Relaxed structures: Zr3Ti3SiAs2

Films of Zr3Ti3SiAs2 with (10-10) faces were cut to different thicknesses. Each has the bulk's composition, and bare surfaces. Indices refer to the conventional cell of the ordered crystal (P-62m). The in-plane lattice was held at the bulk's, and all atoms relaxed.

Zr3Ti3SiAs2 (P-62m), relaxed in PBEsol:
{"group": "P-62m", "cell": {"a": 6.904, "c": 3.74}, "sites": [["As", "2d", "1/3", "2/3", 0.5], ["Si", "1a", 0, 0, 0], ["Ti", "3g", 0, 0.7568, 0.5], ["Zr", "3f", 0, 0.4081, 0]]}

The (10-10) surface of Zr3Ti3SiAs2 (P-62m), 6.0 Å film, relaxed in r2SCAN:
9
Lattice="6.9593 0 0 0 3.779 0 0 0 17.881" pbc="T T F"
Zr 2.01 0 6.684
As 6.945 1.89 6.983
Ti 4.323 1.89 7.453
Si 3.544 0 8.94
Zr 6.298 0 8.94
Ti 1.878 1.89 8.94
Ti 4.323 1.89 10.428
As 6.945 1.89 10.898
Zr 2.01 0 11.197

The (10-10) surface of Zr3Ti3SiAs2 (P-62m), 6.0 Å film, relaxed in PBEsol:
9
Lattice="6.9039 0 0 0 3.7399 0 0 0 17.881" pbc="T T F"
Zr 1.999 0 6.698
As 6.892 1.87 6.992
Ti 4.292 1.87 7.461
Si 3.508 0 8.94
Zr 6.248 0 8.94
Ti 1.848 1.87 8.94
Ti 4.292 1.87 10.42
As 6.892 1.87 10.889
Zr 1.999 0 11.183

The (10-10) surface of Zr3Ti3SiAs2 (P-62m), 12.0 Å film, relaxed in r2SCAN:
18
Lattice="6.9593 0 0 0 3.779 0 0 0 23.8607" pbc="T T F"
Zr 2.001 0 6.639
As 6.944 1.89 6.964
Ti 4.326 1.89 7.415
Si 3.519 0 8.873
Zr 6.303 0 8.916
Ti 1.842 1.89 8.917
Ti 4.305 1.89 10.366
As 0.002 1.89 10.923
Zr 2.074 0 11.36
Zr 5.554 0 12.5
As 3.482 1.89 12.938
Ti 0.826 1.89 13.495
Zr 2.823 0 14.945
Ti 5.322 1.89 14.944
Si 0.039 0 14.988
Ti 0.847 1.89 16.446
As 3.464 1.89 16.897
Zr 5.481 0 17.221

The (10-10) surface of Zr3Ti3SiAs2 (P-62m), 12.0 Å film, relaxed in PBEsol:
18
Lattice="6.9039 0 0 0 3.7399 0 0 0 23.8607" pbc="T T F"
Zr 1.994 0 6.687
As 6.89 1.87 6.988
Ti 4.297 1.87 7.455
Si 3.487 0 8.913
Zr 6.259 0 8.937
Ti 1.811 1.87 8.937
Ti 4.279 1.87 10.393
As 0.002 1.87 10.928
Zr 2.049 0 11.378
Zr 5.501 0 12.483
As 3.453 1.87 12.933
Ti 0.827 1.87 13.468
Si 0.035 0 14.948
Zr 2.807 0 14.924
Ti 5.263 1.87 14.924
Ti 0.845 1.87 16.405
As 3.438 1.87 16.873
Zr 5.446 0 17.174

The (10-10) surface of Zr3Ti3SiAs2 (P-62m), 17.9 Å film, relaxed in r2SCAN:
27
Lattice="6.9593 0 0 0 3.779 0 0 0 29.8405" pbc="T T F"
Zr 1.999 0 6.616
As 6.939 1.89 6.939
Ti 4.323 1.89 7.383
Si 3.516 0 8.843
Zr 6.299 0 8.893
Ti 1.838 1.89 8.89
Ti 4.303 1.89 10.339
As 6.957 1.89 10.897
Zr 2.069 0 11.342
Zr 5.553 0 12.475
As 3.487 1.89 12.911
Ti 0.845 1.89 13.46
Si 0.011 0 14.92
Zr 2.837 0 14.92
Ti 5.288 1.89 14.92
Ti 0.845 1.89 16.38
As 3.487 1.89 16.93
Zr 5.553 0 17.365
Zr 2.069 0 18.499
As 6.957 1.89 18.943
Ti 4.303 1.89 19.502
Zr 6.299 0 20.948
Si 3.516 0 20.998
Ti 1.838 1.89 20.95
Ti 4.323 1.89 22.458
As 6.939 1.89 22.901
Zr 1.999 0 23.225

The (10-10) surface of Zr3Ti3SiAs2 (P-62m), 17.9 Å film, relaxed in PBEsol:
27
Lattice="6.9039 0 0 0 3.7399 0 0 0 29.8405" pbc="T T F"
Zr 1.99 0 6.689
As 6.885 1.87 6.988
Ti 4.293 1.87 7.451
Si 3.484 0 8.909
Zr 6.255 0 8.939
Ti 1.808 1.87 8.934
Ti 4.279 1.87 10.39
As 6.903 1.87 10.927
Zr 2.045 0 11.382
Zr 5.503 0 12.485
As 3.458 1.87 12.927
Ti 0.843 1.87 13.461
Si 0.01 0 14.92
Zr 2.823 0 14.92
Ti 5.233 1.87 14.92
Ti 0.843 1.87 16.379
As 3.458 1.87 16.913
Zr 5.503 0 17.355
Zr 2.045 0 18.459
As 6.903 1.87 18.913
Ti 4.279 1.87 19.451
Si 3.484 0 20.932
Zr 6.255 0 20.901
Ti 1.808 1.87 20.906
Ti 4.293 1.87 22.389
As 6.885 1.87 22.852
Zr 1.99 0 23.152
